Relaxed surfaces of Zn2GeS4 (I-42m)

Miller indices refer to the conventional cell with roughly a = 5.5 Å, c = 10.1 Å. A slab's termination, or an adsorbate's site, needn't be the most stable one. Unless it was free, the lattice is the bulk crystal's, which may come from another functional.

A (101) slab (3 Ge, 12 S and 6 Zn atoms), relaxed in r2SCAN:
21
Lattice="5.4577 0 0 -2.7289 5.6879 0 0 0 26.9879" pbc="T T F"
S 4.015 2.647 6.896
Zn -0.252 1.102 7.993
S 1.399 4.769 8.048
Ge 2.794 3.119 8.621
S 1.495 1.433 9.36
Zn 0.033 5.226 9.898
S -1.393 3.486 10.426
S 4.092 0.059 11.757
Zn 2.753 3.95 12.296
S 1.422 2.126 12.894
Ge 2.754 0.451 13.494
S -1.307 4.464 14.094
Zn 0.024 2.64 14.692
S 4.092 0.844 15.231
S 1.336 3.104 16.562
Zn 2.762 1.364 17.089
S -1.234 5.158 17.628
Ge 0.065 3.471 18.367
S 4.128 1.821 18.94
Zn 2.476 5.489 18.995
S 1.287 3.943 20.092

A (100) slab (4 Ge, 16 S and 8 Zn atoms), relaxed in r2SCAN:
28
Lattice="5.4577 0 0 0 9.9812 0 0 0 24.7952" pbc="T T F"
S 4.204 1.299 6.911
S 1.254 8.682 6.911
Ge 0 0 8.105
Zn 3.018 2.061 8.629
Zn 2.44 7.92 8.629
S 1.256 1.135 9.645
S 4.202 8.846 9.645
S 4.064 3.838 9.678
S 1.394 6.143 9.678
Zn 0.016 2.525 11.021
Ge 2.729 4.991 11.046
Zn 5.441 7.456 11.021
S 4.133 1.19 12.421
S 1.404 3.801 12.374
S 4.054 6.18 12.374
S 1.325 8.792 12.421
Ge 0 0 13.749
Zn 2.745 2.466 13.774
Zn 2.712 7.515 13.774
S 1.335 1.152 15.117
S 3.985 3.856 15.15
S 1.473 6.125 15.15
S 4.122 8.829 15.117
Zn 0.289 2.929 16.166
Zn 5.169 7.052 16.166
Ge 2.729 4.991 16.69
S 1.475 3.691 17.885
S 3.983 6.29 17.885

A (211) slab (5 Ge, 20 S and 10 Zn atoms), relaxed in r2SCAN with the first 12 atoms held:
35
Lattice="6.3087 0 0 -0.7737 9.9385 0 0 0 25.5019" pbc="T T F"
S 2.518 5.557 10.767
Ge 3.948 1.315 11.119
S 1.863 2.027 11.419
Zn 2.381 7.691 11.712
S 0.157 8.338 12.031
S 5.758 4.902 12.631
Zn 0.794 0.566 12.897
S 4.879 1.245 13.138
Ge 5.535 6.941 13.49
S 3.45 7.654 13.79
Zn 4.741 3.379 14.083
S 2.518 4.026 14.401
S 2.766 7.198 7.481
S 1.809 3.62 7.782
S 0.565 0.082 7.995
Zn 1.623 8.913 8.364
Ge 1.7 5.574 8.69
Zn 4.861 8.201 8.652
S 5.802 6.115 8.835
Zn 0.82 2.117 9.238
S 4.877 2.689 9.665
S 3.189 9.213 10.162
Zn 4.734 4.88 10.512
S 1.815 0.607 15
Zn 2.417 6.153 15.284
S 0.188 6.88 15.495
Ge 1.589 2.644 15.913
S 5.783 3.357 16.168
Zn 0.176 8.982 16.48
Zn 4.412 1.844 17.182
S 3.477 6.167 17.358
S 4.483 9.709 17.461
Ge 2.982 8.158 17.797
S 2.463 2.623 17.896
S 1.171 8.835 18.597
